Relaxed structures from a DFT study of interstitial Ru in SiC (P63mc)

They can include metastable forms and reference structures, such as a clean host or a free molecule. Learned potentials proposed many of the starting structures, and made any amorphous part.

A periodic cell (C92RuSi92, charge +1, atomic moments summing to 0.7 μB), relaxed in r2SCAN:
185
Lattice="1.5389 7.9964 10.0772 10.7724 7.9964 0 -9.2335 10.6619 0" pbc="T T T"
Si -3.083 5.336 0.001
Si -0.002 5.329 0.004
Si 3.077 5.329 0.007
Si -4.617 7.999 0.005
Si -1.542 7.993 0.007
Si 1.536 7.99 0.007
Si 4.613 7.993 0.004
Si 7.688 7.997 0
Si -3.08 10.66 0.008
Si -0.004 10.655 0.006
Si 3.074 10.656 0.004
Si -1.532 13.327 0.001
Si 4.622 13.319 0
Si -0.002 15.989 0
C 9.122 10.724 1.838
C -4.494 13.397 1.841
C 3.075 15.862 1.838
C 1.536 2.687 1.891
C -0.005 5.332 1.894
C 3.081 5.333 1.898
C -4.622 7.997 1.895
C -1.544 7.994 1.894
C 1.535 7.992 1.894
C 4.611 7.996 1.893
C 7.682 8.002 1.891
C -6.146 10.653 1.9
C -3.078 10.66 1.898
C -0.003 10.651 1.892
C 3.07 10.655 1.891
C 6.132 10.66 1.887
C -1.514 13.326 1.888
C 1.538 13.299 1.886
C 4.622 13.305 1.888
C 7.679 13.341 1.89
C -3.06 16.011 1.888
C -0.002 15.977 1.891
C 1.48 18.624 1.857
Si 10.563 9.864 2.443
Si -5.943 12.565 2.448
Si 3.048 17.539 2.443
Si -1.562 4.481 2.521
Si 1.536 4.459 2.538
Si -3.082 7.113 2.524
Si -0.004 7.111 2.525
Si 3.075 7.112 2.526
Si 6.15 7.118 2.524
Si -4.607 9.764 2.543
Si -1.536 9.768 2.525
Si 1.536 9.767 2.524
Si 4.602 9.771 2.522
Si 7.642 9.77 2.52
Si -3.022 12.436 2.527
Si 0.008 12.423 2.521
Si 3.08 12.425 2.522
Si 6.153 12.431 2.521
Si -1.536 15.099 2.524
Si 1.512 15.054 2.521
Si 4.638 15.062 2.522
Si -4.588 15.152 2.527
Si -0.03 17.752 2.519
Ru 3.099 19.554 3.254
C 1.541 4.456 4.426
C -0.006 7.108 4.418
C 3.076 7.11 4.42
C -4.606 9.765 4.428
C -1.538 9.771 4.418
C 1.537 9.769 4.417
C 4.612 9.772 4.417
C 7.686 9.775 4.413
C -3.058 12.441 4.415
C 0.005 12.433 4.415
C 3.078 12.432 4.416
C 6.154 12.436 4.416
C 9.229 12.44 4.412
C -4.601 15.117 4.417
C -1.538 15.101 4.417
C 1.536 15.09 4.414
C 4.617 15.093 4.414
C 7.691 15.102 4.417
C -3.08 17.774 4.418
C -0.018 17.758 4.418
C -6.077 12.482 4.48
C 3.069 17.719 4.46
C 1.5 20.446 4.453
Si -0.007 5.338 5.044
Si -1.543 7.997 5.042
Si 1.535 7.994 5.041
Si 4.613 7.998 5.042
Si -3.067 10.663 5.045
Si 0.001 10.658 5.04
Si 3.074 10.657 5.042
Si 6.146 10.663 5.042
Si 9.21 10.673 5.046
Si -1.525 13.328 5.043
Si 1.54 13.314 5.045
Si 4.614 13.316 5.045
Si 7.688 13.329 5.041
Si -6.145 16.001 5.044
Si -3.067 16.002 5.046
Si -0.003 15.98 5.045
Si 6.156 15.981 5.048
Si -1.551 18.66 5.044
Si -4.565 13.353 5.063
Si 3.076 15.956 5.052
Si 1.484 18.621 5.1
Si 4.666 18.642 5.096
Si 3.093 21.374 5.093
C 1.535 7.993 6.929
C -3.079 10.661 6.928
C -0.004 10.661 6.927
C 3.075 10.657 6.931
C 6.155 10.661 6.931
C -4.596 13.333 6.941
C -1.534 13.33 6.928
C 1.54 13.323 6.932
C 4.615 13.322 6.932
C 7.693 13.33 6.926
C 10.768 13.325 6.928
C -6.15 15.989 6.93
C -3.072 15.997 6.933
C 0.001 15.989 6.932
C 3.076 15.982 6.934
C 6.152 15.988 6.933
C 9.228 15.991 6.927
C -4.619 18.659 6.932
C -1.541 18.66 6.932
C -0.002 21.323 6.927
C 1.53 18.651 6.959
C 4.619 18.655 6.955
C 3.079 21.322 6.951
Si -0.008 8.884 7.551
Si 3.072 8.881 7.559
Si 1.536 11.548 7.557
Si 4.613 11.547 7.559
Si -1.545 11.555 7.552
Si 7.697 11.557 7.553
Si -3.066 14.223 7.569
Si 0.003 14.212 7.565
Si 3.077 14.206 7.568
Si 6.153 14.212 7.564
Si 9.231 14.218 7.56
Si -7.696 16.876 7.552
Si -4.612 16.882 7.559
Si -1.536 16.882 7.565
Si 1.537 16.867 7.574
Si 4.614 16.869 7.571
Si 7.691 16.88 7.56
Si -3.081 19.546 7.561
Si -0.01 19.55 7.572
Si 3.075 19.541 7.571
Si 6.164 19.55 7.569
Si 1.534 22.214 7.566
Si 4.631 22.206 7.559
C -1.56 11.561 9.439
C 10.759 16.886 9.444
C -1.521 22.223 9.439
C 4.62 22.189 9.441
C 3.077 24.863 9.445
C 3.063 8.878 9.457
C 1.532 11.549 9.454
C 4.618 11.546 9.458
C -3.077 14.222 9.46
C 0 14.214 9.459
C 3.077 14.209 9.461
C 6.154 14.212 9.458
C 9.236 14.218 9.454
C -4.619 16.879 9.457
C -1.54 16.882 9.46
C 1.537 16.874 9.463
C 4.613 16.875 9.46
C 7.689 16.88 9.454
C -3.081 19.548 9.461
C -0.005 19.546 9.462
C 3.073 19.538 9.457
C 6.152 19.543 9.456
C 1.541 22.209 9.455
Si -0.03 10.674 10.03
Si -3.052 21.339 10.037
Si 4.615 23.958 10.032
Si 3.074 10.653 10.069
Si 7.7 13.334 10.076
Si 12.29 15.981 10.057
Si -4.631 18.663 10.073
Si 7.685 18.656 10.075
Si 3.077 21.312 10.075

A periodic cell (C48RuSi48, charge +2), relaxed in r2SCAN:
97
Lattice="0 0 10.0772 9.2335 5.3309 0 0 10.6619 0" pbc="T T T"
Si 6.135 5.301 0.01
Si 3.1 5.351 0.001
Si 1.556 7.932 0
Si 4.563 7.979 0.001
Si 3.091 10.631 0.01
Si 6.124 10.682 -0.001
Si 9.229 10.661 0.01
Si 4.661 13.309 0.001
Si 7.668 13.263 0.001
Ru 9.229 7.086 0.622
C 1.559 2.659 1.901
C 3.078 5.312 1.881
C 6.148 5.308 1.888
C 1.534 7.97 1.881
C 4.607 7.978 1.882
C 7.666 7.991 1.897
C 3.077 10.639 1.887
C 6.146 10.643 1.881
C 9.229 10.645 1.887
C 4.616 13.309 1.881
C 7.69 13.3 1.881
C 9.229 15.942 1.898
Si 1.534 4.448 2.524
Si 4.609 4.42 2.521
Si 3.072 7.087 2.518
Si 6.127 7.074 2.522
Si 1.557 9.738 2.522
Si 4.613 9.75 2.521
Si 7.689 9.78 2.522
Si 3.095 12.404 2.523
Si 6.15 12.417 2.518
Si 9.227 12.421 2.521
Si 7.666 15.069 2.523
Si 9.23 7.088 2.778
C 1.536 4.424 4.414
C 4.614 4.423 4.408
C 3.073 7.087 4.4
C 6.148 7.088 4.413
C 1.535 9.749 4.413
C 4.61 9.753 4.408
C 7.688 9.755 4.413
C 3.076 12.418 4.414
C 6.15 12.418 4.4
C 9.228 12.416 4.408
C 7.688 15.08 4.413
C 9.229 7.087 4.551
Si 3.081 5.318 5.027
Si 6.149 5.309 5.036
Si 1.538 7.966 5.026
Si 4.603 7.977 5.026
Si 3.076 10.639 5.036
Si 6.145 10.649 5.026
Si 9.229 10.644 5.036
Si 4.622 13.309 5.027
Si 7.687 13.297 5.026
Si 1.57 2.665 5.068
Si 7.655 7.996 5.067
Si 9.229 15.931 5.067
C 1.551 2.654 6.945
C 3.082 5.321 6.91
C 6.153 5.311 6.927
C 1.54 7.963 6.909
C 4.599 7.977 6.909
C 7.674 7.985 6.944
C 3.072 10.641 6.926
C 9.229 10.639 6.927
C 6.143 10.652 6.909
C 4.626 13.308 6.91
C 7.685 13.294 6.909
C 9.229 15.953 6.943
Si 3.113 3.556 7.512
Si 1.541 6.191 7.546
Si 4.617 6.208 7.546
Si 7.687 6.197 7.534
Si 3.065 8.863 7.546
Si 6.114 8.886 7.512
Si 9.23 8.869 7.535
Si 1.539 11.527 7.534
Si 4.61 11.538 7.546
Si 7.685 11.522 7.546
Si 6.162 14.194 7.546
Si 9.23 14.151 7.512
C 3.198 3.605 9.402
C 1.547 6.178 9.444
C 4.625 6.22 9.445
C 7.663 6.181 9.428
C 3.051 8.864 9.443
C 6.028 8.935 9.402
C 9.229 8.898 9.431
C 1.564 11.512 9.43
C 7.679 11.51 9.444
C 4.601 11.55 9.444
C 9.229 14.053 9.402
C 6.176 14.196 9.445
Si 1.753 2.772 9.979
Si 7.472 8.103 9.979
Si 9.229 15.72 9.978

A periodic cell (C48RuSi48), relaxed in r2SCAN:
97
Lattice="0 0 10.0772 9.2335 5.3309 0 0 10.6619 0" pbc="T T T"
Si 1.543 2.66 0.012
Si 3.078 5.306 0.006
Si 6.141 5.309 0.007
Si 9.182 5.335 0.036
Si 7.686 7.984 0.007
Si 6.157 10.637 0.007
Si 9.226 10.636 0.012
Si 4.614 13.311 0.014
Si 7.681 13.291 0.014
Si 1.553 7.929 0.104
Si 3.125 10.649 0.105
C 1.53 2.65 1.894
C 3.072 5.303 1.883
C 6.147 5.308 1.889
C 4.619 7.971 1.895
C 7.689 7.979 1.889
C 6.155 10.643 1.884
C 9.219 10.642 1.895
C 4.606 13.313 1.895
C 7.683 13.306 1.897
C 9.217 15.978 1.898
C 1.507 7.96 1.957
C 3.072 10.673 1.957
Si 1.528 4.433 2.519
Si 4.608 4.424 2.528
Si 3.076 7.075 2.522
Si 6.155 7.082 2.519
Si 9.222 7.095 2.527
Si 1.521 9.759 2.53
Si 4.621 9.754 2.522
Si 7.684 9.752 2.528
Si 6.137 12.415 2.52
Si 7.678 15.083 2.528
Si 3.069 1.778 2.554
Si 9.209 12.408 2.554
C 1.528 4.438 4.408
C 4.611 4.422 4.423
C 3.081 7.057 4.394
C 6.165 7.078 4.397
C 9.226 7.098 4.42
C 1.498 9.775 4.395
C 4.642 9.762 4.391
C 7.688 9.756 4.423
C 3.064 12.427 4.429
C 6.134 12.417 4.409
C 9.222 12.422 4.429
C 7.681 15.08 4.422
Si 1.532 2.669 5.014
Si 3.07 5.312 5.039
Si 6.148 5.313 5.039
Si 1.573 8.009 5.029
Si 4.616 7.975 4.997
Si 7.686 7.979 5.039
Si 3.064 10.595 5.029
Si 6.147 10.643 5.039
Si 9.225 10.653 5.044
Si 4.6 13.307 5.045
Si 7.671 13.297 5.015
Si 9.224 15.976 5.028
Si 3.167 8.807 6.793
C 4.595 2.661 6.932
C 1.51 2.758 6.894
C 3.072 5.328 6.934
C 6.155 5.299 6.929
C 1.405 7.902 6.923
C 4.726 7.908 6.899
C 7.7 7.974 6.927
C 6.133 10.631 6.936
C 9.203 10.65 6.935
C 3.068 10.799 6.915
C 7.586 13.268 6.897
C 9.226 15.972 6.928
Si 1.536 1.07 7.508
Si 9.063 14.096 7.502
Si 6.113 3.539 7.558
Si 3.076 3.56 7.558
Si 1.514 6.18 7.591
Si 4.626 6.189 7.569
Si 7.68 6.204 7.57
Si 6.166 8.857 7.568
Si 9.202 8.895 7.556
Si 7.665 11.512 7.56
Si 4.617 11.559 7.589
Ru 1.749 9.634 8.247
C 3.078 3.532 9.451
C 1.534 6.189 9.477
C 4.613 6.19 9.453
C 7.673 6.208 9.46
C 6.159 8.867 9.453
C 9.23 8.861 9.452
C 1.533 11.54 9.476
C 4.623 11.536 9.478
C 7.693 11.528 9.452
C 6.158 14.195 9.454
C 9.22 14.189 9.473
C 3.069 8.869 9.714
Si 4.612 7.974 10.068

A periodic cell (C48RuSi48, charge +1, atomic moments summing to 0.5 μB), relaxed in r2SCAN:
97
Lattice="0 0 10.0772 9.2335 5.3309 0 0 10.6619 0" pbc="T T T"
Si 1.514 2.639 0.036
Si 0.005 5.325 0.009
Si 6.169 5.326 0.001
Si 3.088 5.361 0.04
Si 3.087 10.651 0.008
Si 4.658 13.303 0.039
C 1.53 2.648 1.912
C 0.011 5.323 1.898
C 3.088 5.343 1.916
C 6.17 5.327 1.884
C 1.543 8.002 1.881
C 4.631 8.003 1.878
C 7.69 7.989 1.879
C 0.002 10.643 1.879
C 6.173 10.644 1.881
C 3.087 10.656 1.897
C 4.643 13.312 1.915
C 7.718 13.318 1.878
Si 1.544 4.434 2.514
Si 4.638 4.443 2.509
Si 0.018 7.1 2.52
Si 3.087 7.142 2.487
Si 6.155 7.102 2.515
Si 9.205 7.079 2.486
Si 1.542 9.774 2.52
Si 4.629 9.775 2.52
Si 7.707 9.758 2.52
Si 3.084 12.428 2.513
Si 6.2 12.412 2.487
Si 7.699 15.089 2.515
C 1.509 4.443 4.398
C 4.677 4.465 4.383
C 9.114 7.027 4.37
C 0.031 7.099 4.418
C 6.141 7.107 4.411
C 3.087 7.246 4.37
C 7.711 9.747 4.417
C 1.534 9.783 4.417
C 4.635 9.787 4.418
C 3.076 12.393 4.396
C 6.29 12.36 4.37
C 7.696 15.074 4.411
Si 1.326 2.531 4.963
Si 6.18 5.333 5.044
Si 3.083 5.574 4.96
Si 1.529 8.026 5.049
Si 4.646 8.031 5.046
Si 7.656 7.988 5.047
Si 6.187 10.62 5.048
Si 4.841 13.193 4.96
Si 7.75 13.317 5.046
Si 9.217 15.945 5.047
Si 3.085 10.642 5.059
Si 9.232 10.66 5.061
Ru 3.084 3.545 5.672
C 0.003 5.319 6.94
C 6.168 5.327 6.927
C 1.548 7.993 6.93
C 4.625 7.997 6.928
C 7.692 7.986 6.927
C 0 10.645 6.927
C 3.079 10.652 6.939
C 6.168 10.653 6.93
C 4.656 13.302 6.949
C 7.709 13.315 6.928
C 1.492 2.626 6.965
C 3.086 5.361 6.952
Si 1.529 6.221 7.565
Si 4.644 6.22 7.566
Si 7.705 6.213 7.561
Si 0.009 8.874 7.562
Si 3.085 8.878 7.566
Si 6.162 8.88 7.562
Si 9.22 8.876 7.574
Si 1.536 11.524 7.574
Si 4.623 11.523 7.564
Si 7.704 11.542 7.566
Si 6.18 14.222 7.564
Si 3.104 3.556 7.824
C 0.009 8.877 9.447
C 6.165 8.879 9.447
C 0.004 3.549 9.466
C 1.546 6.216 9.463
C 4.628 6.216 9.459
C 7.705 6.213 9.45
C 3.087 8.879 9.455
C 1.547 11.538 9.466
C 4.628 11.54 9.462
C 7.705 11.543 9.456
C 6.169 14.21 9.458
C 3.086 3.546 9.605
Si 1.544 7.997 10.074
Si 4.628 7.997 10.072
Si 7.694 7.989 10.073
Si 0.003 10.647 10.073
Si 6.169 10.648 10.074
Si 7.711 13.319 10.072

A periodic cell (C48RuSi48, charge +2), relaxed in HSE06:
97
Lattice="0 0 10.0772 9.2335 5.3309 0 0 10.6619 0" pbc="T T T"
Si 0.008 0.004 0
Si 1.539 2.658 0
Si 3.081 5.326 0.009
Si 6.159 5.335 0.008
Si 4.612 7.996 0.009
Si 3.072 10.665 0
Si 6.154 10.666 0.009
Si 9.231 10.657 0.009
Si 7.7 13.327 0.008
C 4.729 2.73 1.849
C 1.536 2.668 1.917
C 3.085 5.308 1.902
C 6.173 5.348 1.902
C 9.232 5.33 1.915
C 1.538 7.866 1.85
C 4.593 7.999 1.901
C 7.581 8.06 1.851
C 9.225 10.639 1.901
C 3.08 10.658 1.917
C 6.14 10.679 1.902
C 7.718 13.333 1.902
Si 4.643 4.478 2.535
Si 3.094 7.065 2.535
Si 6.109 7.112 2.535
Si 9.021 7.231 2.459
Si 1.539 9.527 2.46
Si 7.666 9.809 2.535
Si 6.2 12.443 2.535
Si 9.214 12.396 2.535
Si 3.291 12.561 2.464
Si 7.687 4.437 2.557
Si 1.538 4.452 2.558
Si 4.625 9.767 2.558
Ru 1.539 0.888 3.215
C 4.618 4.443 4.424
C 7.681 4.434 4.439
C 1.539 4.457 4.44
C 0 7.105 4.425
C 3.078 7.106 4.425
C 6.153 7.108 4.425
C 9.215 7.119 4.448
C 1.54 9.751 4.448
C 4.63 9.765 4.44
C 7.693 9.774 4.425
C 6.157 12.438 4.424
C 3.097 1.787 4.451
Si 1.54 2.728 5.114
Si 4.641 2.679 5.063
Si 3.086 5.335 5.062
Si 6.149 5.335 5.062
Si 9.18 5.3 5.114
Si 1.539 7.969 5.061
Si 4.617 7.987 5.062
Si 7.672 8.009 5.06
Si 3.133 10.63 5.114
Si 6.164 10.666 5.062
Si 9.226 10.665 5.062
Si 7.696 13.318 5.062
C 4.62 2.666 6.942
C 3.083 5.328 6.942
C 6.157 5.336 6.941
C 1.54 7.994 6.941
C 4.613 7.993 6.942
C 7.693 7.997 6.941
C 6.157 10.667 6.942
C 9.23 10.659 6.942
C 7.7 13.324 6.941
C 1.54 2.668 6.968
C 3.081 10.66 6.967
C 9.232 15.991 6.967
Si 3.087 3.559 7.58
Si 1.54 6.207 7.562
Si 4.618 6.219 7.576
Si 7.688 6.223 7.579
Si 0.001 8.875 7.579
Si 3.08 8.875 7.58
Si 6.146 8.891 7.562
Si 9.227 8.89 7.579
Si 1.541 11.55 7.581
Si 4.626 11.554 7.58
Si 7.696 11.55 7.576
Si 6.168 14.222 7.563
C 6.176 3.565 9.45
C 6.139 8.896 9.45
C 1.541 0.889 9.472
C 3.083 3.551 9.473
C 1.541 6.198 9.45
C 4.618 6.219 9.471
C 7.698 6.224 9.473
C 0.006 8.884 9.473
C 3.075 8.883 9.473
C 9.231 8.881 9.473
C 4.617 11.555 9.473
C 7.696 11.55 9.471
Si 4.644 2.681 10.042
Si 1.539 7.964 10.042
Si 7.668 8.012 10.042

A periodic cell (C48RuSi48, charge +1, net moment 1 μB), relaxed in HSE06:
97
Lattice="0 0 10.0772 9.2335 5.3309 0 0 10.6619 0" pbc="T T T"
Si 1.537 2.654 0.01
Si 3.078 5.324 0.014
Si 6.156 5.338 0.01
Si 4.609 7.997 0.011
Si 3.064 10.668 0.012
Si 6.149 10.665 0.014
Si 9.229 10.654 0.01
Si 7.701 13.324 0.011
C 1.537 2.678 1.908
C 4.728 2.729 1.854
C 3.083 5.311 1.905
C 9.178 5.299 1.868
C 6.156 5.352 1.9
C 1.536 7.877 1.853
C 4.593 7.999 1.902
C 7.591 8.052 1.853
C 9.223 10.639 1.902
C 3.083 10.657 1.915
C 6.141 10.675 1.905
C 7.713 13.317 1.901
Si 3.279 1.896 2.468
Si 7.673 4.43 2.531
Si 4.637 4.476 2.538
Si 3.087 7.073 2.535
Si 6.113 7.115 2.533
Si 9.035 7.191 2.457
Si 1.51 9.558 2.455
Si 7.669 9.798 2.534
Si 6.194 12.439 2.539
Si 9.217 12.398 2.534
Si 1.534 4.444 2.55
Si 4.615 9.769 2.554
Ru 1.561 11.559 3.249
C 1.542 4.457 4.437
C 4.627 4.452 4.428
C 0.007 7.102 4.425
C 3.079 7.107 4.426
C 6.157 7.115 4.425
C 4.631 9.768 4.438
C 7.695 9.773 4.425
C 6.169 12.441 4.428
C 7.68 15.095 4.427
C 3.151 1.819 4.49
C 9.208 7.119 4.458
C 1.535 9.738 4.462
Si 1.559 2.718 5.104
Si 3.09 5.334 5.058
Si 6.155 5.341 5.054
Si 1.543 7.976 5.06
Si 4.617 7.991 5.057
Si 7.683 8.006 5.058
Si 3.131 10.65 5.104
Si 6.165 10.668 5.058
Si 9.23 10.663 5.057
Si 7.704 13.32 5.055
Si 4.661 13.352 5.08
Si 9.183 15.96 5.104
C 3.084 5.327 6.941
C 6.158 5.338 6.938
C 1.543 7.987 6.943
C 4.613 7.994 6.94
C 7.691 8.002 6.94
C 6.156 10.668 6.941
C 9.231 10.658 6.939
C 7.703 13.324 6.938
C 1.542 2.668 6.967
C 3.082 10.662 6.967
C 4.636 13.337 6.962
C 9.23 15.99 6.965
Si 1.539 0.888 7.583
Si 3.091 3.557 7.583
Si 1.542 6.205 7.565
Si 4.618 6.22 7.574
Si 7.687 6.226 7.574
Si 0.004 8.873 7.575
Si 3.08 8.878 7.579
Si 6.146 8.892 7.564
Si 9.229 8.889 7.578
Si 4.626 11.558 7.583
Si 7.696 11.55 7.575
Si 6.177 14.227 7.572
C 1.529 0.884 9.472
C 3.082 3.549 9.476
C 6.18 3.568 9.457
C 1.539 6.196 9.452
C 4.613 6.22 9.47
C 7.686 6.23 9.461
C 0.006 8.872 9.462
C 3.073 8.883 9.471
C 6.137 8.896 9.451
C 9.229 8.882 9.469
C 7.693 11.547 9.47
C 4.614 11.555 9.477
Si 1.538 7.965 10.047
Si 7.667 8.011 10.046
Si 4.644 2.681 10.051
Si 9.218 5.322 10.071

A periodic cell (C48RuSi48), relaxed in HSE06:
97
Lattice="0 0 10.0772 9.2335 5.3309 0 0 10.6619 0" pbc="T T T"
Si 4.625 2.671 0.011
Si 0.003 5.342 0.017
Si 3.083 5.34 0.015
Si 6.151 5.339 0.003
Si 1.542 8.008 0.008
Si 4.626 7.995 0.017
Si 7.706 7.994 0.008
Si 6.165 10.662 0.015
Si 7.698 13.32 0.003
Ru 1.241 0.719 1.509
C 8.871 15.773 1.601
C 4.643 2.682 1.899
C 1.607 2.798 1.895
C 0.009 5.344 1.905
C 3.092 5.346 1.899
C 6.112 5.35 1.898
C 1.564 7.954 1.911
C 4.63 7.999 1.905
C 7.67 8.043 1.911
C 3.225 10.659 1.893
C 6.172 10.665 1.899
C 7.685 13.278 1.899
Si 1.56 4.496 2.539
Si 4.599 4.453 2.531
Si 0.004 7.107 2.541
Si 3.108 7.094 2.535
Si 6.156 7.114 2.541
Si 4.671 9.767 2.538
Si 7.697 9.809 2.535
Si 6.154 12.418 2.531
Si 7.567 15.029 2.544
Si 3.143 1.817 2.592
Si 9.207 7.357 2.683
Si 1.735 9.63 2.682
C 4.61 4.44 4.423
C 7.674 4.431 4.419
C 1.545 4.466 4.43
C 0.003 7.113 4.433
C 3.092 7.106 4.428
C 6.16 7.109 4.432
C 4.639 9.768 4.429
C 7.699 9.789 4.428
C 6.15 12.435 4.423
C 3.082 1.78 4.454
C 9.212 7.15 4.504
C 1.563 9.736 4.503
Si 6.145 5.329 5.046
Si 9.224 5.327 5.018
Si 7.687 13.32 5.046
Si 1.546 2.694 5.067
Si 4.625 2.671 5.061
Si 0.004 5.34 5.057
Si 3.085 5.336 5.059
Si 1.554 7.963 5.08
Si 4.626 7.996 5.057
Si 7.672 8.027 5.081
Si 3.105 10.655 5.066
Si 6.163 10.666 5.059
C 1.542 2.68 6.935
C 4.623 2.669 6.939
C 0.003 5.335 6.942
C 3.08 5.332 6.943
C 6.141 5.328 6.921
C 9.216 5.322 6.9
C 1.552 7.973 6.941
C 4.62 7.997 6.942
C 7.681 8.02 6.941
C 3.091 10.658 6.934
C 6.157 10.663 6.943
C 7.684 13.316 6.921
Si 1.533 0.885 7.511
Si 7.668 6.237 7.517
Si 0.002 8.854 7.517
Si 3.089 3.557 7.567
Si 6.162 3.558 7.567
Si 1.543 6.211 7.585
Si 4.615 6.222 7.572
Si 3.081 8.879 7.566
Si 6.15 8.892 7.585
Si 9.23 8.891 7.566
Si 7.696 11.548 7.572
Si 4.625 11.558 7.567
C 1.55 0.895 9.341
C 7.637 6.253 9.378
C 0 8.818 9.376
C 3.101 3.568 9.454
C 6.165 3.56 9.464
C 1.546 6.221 9.476
C 4.614 6.224 9.463
C 3.089 8.874 9.458
C 6.16 8.89 9.476
C 9.23 8.901 9.458
C 7.696 11.546 9.463
C 4.641 11.564 9.454
Si 9.117 5.264 9.875
Si 1.548 2.708 10.029
Si 3.119 10.65 10.028

A periodic cell (C48RuSi48, charge -1, net moment 1 μB), relaxed in HSE06:
97
Lattice="0 0 10.0772 9.2335 5.3309 0 0 10.6619 0" pbc="T T T"
Si 0.008 5.346 0.004
Si 3.089 5.343 0.006
Si 6.155 5.331 0.003
Si 4.637 7.992 0.006
Si 7.723 7.988 0.007
Si 6.174 10.659 0.004
Si 4.619 13.325 -0.001
Ru 1.372 0.898 1.385
C 9.114 15.649 1.808
C 4.64 2.68 1.885
C 1.616 2.891 1.92
C 6.139 5.337 1.892
C 0.003 5.367 1.89
C 3.108 5.37 1.889
C 1.567 7.947 1.882
C 4.65 7.991 1.89
C 7.67 8.044 1.896
C 3.225 10.598 1.886
C 6.175 10.661 1.888
C 7.667 13.284 1.886
Si 1.561 4.543 2.535
Si 4.609 4.454 2.517
Si 3.115 7.117 2.514
Si 6.169 7.104 2.524
Si 4.665 9.756 2.522
Si 7.703 9.809 2.521
Si 6.149 12.418 2.513
Si 9.227 12.454 2.512
Si 7.626 15.045 2.526
Si 3.132 1.821 2.575
Si 9.228 7.362 2.617
Si 1.56 9.667 2.585
C 3.089 1.787 4.439
C 4.612 4.448 4.414
C 7.668 4.436 4.415
C 1.548 4.494 4.426
C 0.001 7.126 4.411
C 3.095 7.123 4.412
C 6.168 7.11 4.42
C 1.545 9.764 4.44
C 4.648 9.766 4.415
C 7.707 9.79 4.418
C 6.152 12.438 4.411
C 9.222 7.148 4.457
Si 1.55 2.704 5.031
Si 4.626 2.674 5.045
Si 6.151 5.332 5.039
Si 9.221 5.336 5.001
Si 0.007 5.355 5.042
Si 3.088 5.352 5.045
Si 1.549 7.993 5.044
Si 4.634 8.002 5.041
Si 3.101 10.656 5.02
Si 6.166 10.666 5.042
Si 7.688 13.33 5.033
Si 7.688 8.02 5.061
C 1.546 2.687 6.905
C 4.628 2.673 6.924
C 0.005 5.343 6.926
C 3.089 5.341 6.929
C 6.154 5.333 6.922
C 9.225 5.329 6.885
C 1.552 7.988 6.917
C 4.63 7.997 6.927
C 7.693 8.01 6.934
C 3.098 10.656 6.895
C 6.167 10.664 6.926
C 7.692 13.325 6.915
Si 0.005 3.565 7.548
Si 7.694 6.225 7.538
Si 0.007 8.874 7.522
Si 3.088 8.884 7.545
Si 1.547 11.552 7.494
Si 4.627 11.556 7.545
Si 3.09 3.561 7.55
Si 6.164 3.559 7.56
Si 1.548 6.221 7.563
Si 4.625 6.224 7.564
Si 6.161 8.892 7.57
Si 7.701 11.555 7.56
C 1.587 11.53 9.294
C 3.103 3.574 9.437
C 7.669 6.225 9.422
C 0.002 8.836 9.393
C 3.1 8.862 9.435
C 9.229 8.911 9.435
C 7.702 11.549 9.449
C 4.656 11.559 9.433
C 1.551 6.22 9.453
C 4.626 6.222 9.453
C 6.173 8.884 9.46
C 6.164 14.218 9.454
Si 1.542 2.729 10.026
Si 3.144 10.635 10.018
Si 9.16 15.932 9.981
Si 1.549 8.002 10.071
Si 7.697 13.319 10.076

A periodic cell (C48RuSi48, charge -2), relaxed in HSE06:
97
Lattice="0 0 10.0772 9.2335 5.3309 0 0 10.6619 0" pbc="T T T"
Si 4.607 2.66 0.002
Si 0.008 5.348 0.007
Si 3.085 5.349 0.008
Si 6.153 5.33 0.008
Si 1.547 8.024 0.002
Si 4.635 7.996 0.007
Si 7.723 7.99 0.002
Si 6.174 10.659 0.008
Si 7.693 13.326 0.008
Ru 1.529 0.891 1.262
C 4.65 2.685 1.885
C 6.124 5.326 1.892
C 0.001 5.371 1.891
C 3.09 5.372 1.892
C 1.546 7.974 1.885
C 4.652 7.98 1.891
C 7.678 8.014 1.884
C 6.195 10.652 1.891
C 7.674 13.304 1.892
C 1.563 2.865 1.96
C 3.256 10.581 1.956
C 9.066 15.891 1.967
Si 7.633 4.408 2.532
Si 1.543 4.516 2.53
Si 4.598 4.455 2.514
Si 3.1 7.129 2.513
Si 6.166 7.09 2.514
Si 4.679 9.744 2.528
Si 7.723 9.783 2.513
Si 6.157 12.418 2.514
Si 9.222 12.458 2.514
Si 3.142 1.817 2.561
Si 9.176 7.141 2.564
Si 1.537 9.71 2.562
C 3.092 1.786 4.434
C 4.606 4.446 4.415
C 7.655 4.42 4.426
C 1.544 4.497 4.423
C 3.091 7.126 4.414
C 6.169 7.099 4.415
C 9.23 7.117 4.434
C 1.545 9.767 4.434
C 4.665 9.753 4.422
C 7.716 9.777 4.414
C 6.153 12.429 4.415
C 9.232 12.457 4.415
Si 1.545 2.698 5
Si 4.621 2.669 5.042
Si 6.149 5.324 5.042
Si 9.215 5.321 5
Si 0.01 5.352 5.042
Si 3.081 5.352 5.041
Si 1.546 8.003 5.043
Si 4.639 7.996 5.041
Si 7.703 8 5.043
Si 3.108 10.652 5.001
Si 6.175 10.655 5.041
Si 7.685 13.326 5.043
C 1.545 2.692 6.877
C 4.628 2.672 6.923
C 0.004 5.345 6.927
C 3.087 5.345 6.926
C 6.152 5.333 6.928
C 9.221 5.325 6.878
C 1.546 7.996 6.924
C 4.63 7.994 6.927
C 7.697 8.004 6.924
C 3.103 10.654 6.877
C 6.171 10.663 6.926
C 7.695 13.324 6.928
Si 1.547 0.893 7.474
Si 0.01 3.561 7.544
Si 3.083 3.56 7.544
Si 7.701 6.221 7.544
Si 0.005 8.89 7.544
Si 3.088 8.89 7.545
Si 4.624 11.552 7.544
Si 6.162 3.558 7.565
Si 1.547 6.226 7.566
Si 4.624 6.225 7.568
Si 6.165 8.889 7.566
Si 7.702 11.554 7.567
C 1.564 11.557 9.234
C 3.105 3.588 9.431
C 7.672 6.225 9.429
C 3.103 8.864 9.432
C 9.228 8.917 9.431
C 4.66 11.557 9.431
C 9.227 14.193 9.43
C 6.159 3.556 9.456
C 1.548 6.234 9.456
C 4.625 6.226 9.455
C 6.173 8.886 9.456
C 7.703 11.555 9.455
Si 1.551 2.735 10.026
Si 9.182 5.3 10.028
Si 3.142 10.638 10.024
